Relaxed surfaces of PtZn4 (Cm)

Miller indices refer to the conventional cell with roughly a = 8.9 Å, b = 12.7 Å, c = 7.8 Å, beta = 125.3°. A slab's termination, or an adsorbate's site, needn't be the most stable one. Unless it was free, the lattice is the bulk crystal's, which may come from another functional.

A (010) slab (10 Pt and 40 Zn atoms), relaxed in r2SCAN with the first 18 atoms held:
50
Lattice="7.8232 0 0 -2.639 7.4049 0 0 0 25.224" pbc="T T F"
Zn 2.019 2.997 10.729
Zn 2.264 7.194 11.13
Zn 6.077 4.691 11.313
Zn 2.312 0.424 11.566
Zn -0.39 2.352 11.607
Pt 3.512 4.976 11.638
Zn 0.791 5.057 11.627
Zn 4.477 2.368 11.755
Zn 4.952 7.128 11.799
Zn 2.36 3.426 13.425
Zn -0.755 6.07 13.469
Pt 0.919 1.273 13.586
Zn 6.022 1.354 13.597
Zn 2.202 6.055 13.617
Zn 4.904 4.126 13.658
Zn 3.485 0.989 13.911
Zn -0.328 3.492 14.094
Zn 4.611 6.7 14.495
Zn 5.01 7.027 7.027
Zn 4.562 2.562 7.2
Zn 2.246 0.138 7.365
Zn -0.673 2.087 7.354
Pt 3.542 4.954 7.436
Zn -1.688 4.737 7.482
Zn 2.443 7.389 7.483
Zn 1.021 5.246 7.596
Zn 1.982 2.894 7.995
Pt 3.582 1.212 9.361
Pt -0.227 3.76 9.379
Pt 0.691 0.974 9.488
Zn 4.408 3.753 9.503
Zn 4.207 6.357 9.469
Zn 6.044 1.601 9.64
Zn -0.424 6.28 9.587
Zn 4.807 2.578 15.637
Zn 0.812 5.304 15.584
Zn 1.816 0.051 15.721
Pt 3.283 4.677 15.736
Pt 5.004 0.058 15.845
Zn 1.615 2.654 15.755
Pt -1.649 4.915 15.863
Zn 4.574 6.597 17.229
Zn 6.252 1.543 17.628
Zn 3.543 1.035 17.742
Zn -0.149 3.687 17.741
Pt 0.95 1.252 17.788
Zn 4.838 3.841 17.859
Zn 1.919 5.789 17.87
Zn -0.669 6.265 18.024
Zn 2.418 3.324 18.197

A (001) slab (10 Pt and 40 Zn atoms), relaxed in r2SCAN with the first 19 atoms held:
50
Lattice="7.7654 0 0 -2.5044 7.3505 0 0 0 25.5052" pbc="T T F"
Pt 3.542 4.949 11.302
Zn 5.082 7.1 11.296
Zn 2.457 0.554 11.383
Zn 4.372 2.375 11.403
Zn -0.268 2.504 11.383
Zn 0.838 4.904 11.403
Zn 6.039 4.74 11.987
Zn 2.539 7.245 11.987
Zn 0.853 1.191 13.519
Zn 6.087 1.684 13.623
Zn 4.214 3.697 13.59
Zn 2.141 5.181 13.59
Zn -0.369 6.305 13.623
Pt 3.511 1.154 13.678
Pt -0.04 3.696 13.678
Pt 4.605 6.434 13.692
Zn 2.019 2.821 15.099
Zn 6.023 4.788 15.306
Zn 2.59 7.245 15.306
Zn 4.605 2.618 6.998
Zn 0.993 5.203 6.998
Zn 2.273 0.103 7.149
Zn -0.635 2.185 7.149
Zn 3.544 4.952 7.075
Pt 4.992 0.065 7.384
Pt 2.042 2.852 7.438
Pt -1.548 4.746 7.384
Zn 4.985 6.965 7.611
Zn 3.501 1.253 9.066
Zn 0.057 3.718 9.066
Pt 0.829 1.158 9.412
Zn 5.035 4.053 9.474
Zn 2.213 6.073 9.474
Zn 6.009 1.238 9.563
Zn -0.766 6.087 9.563
Zn 2.314 3.233 10.011
Zn 2.43 0.269 15.876
Zn -0.529 2.387 15.876
Zn 4.538 2.378 15.92
Zn 0.787 5.062 15.92
Pt 3.467 4.844 15.995
Zn 4.955 6.923 16.452
Pt 0.981 1.371 17.679
Zn 5.196 4.18 17.833
Zn 2.281 6.266 17.833
Zn 6.021 1.354 17.937
Zn 2.451 3.424 17.851
Zn -0.66 6.136 17.937
Zn 3.471 1.015 18.274
Zn -0.158 3.613 18.274
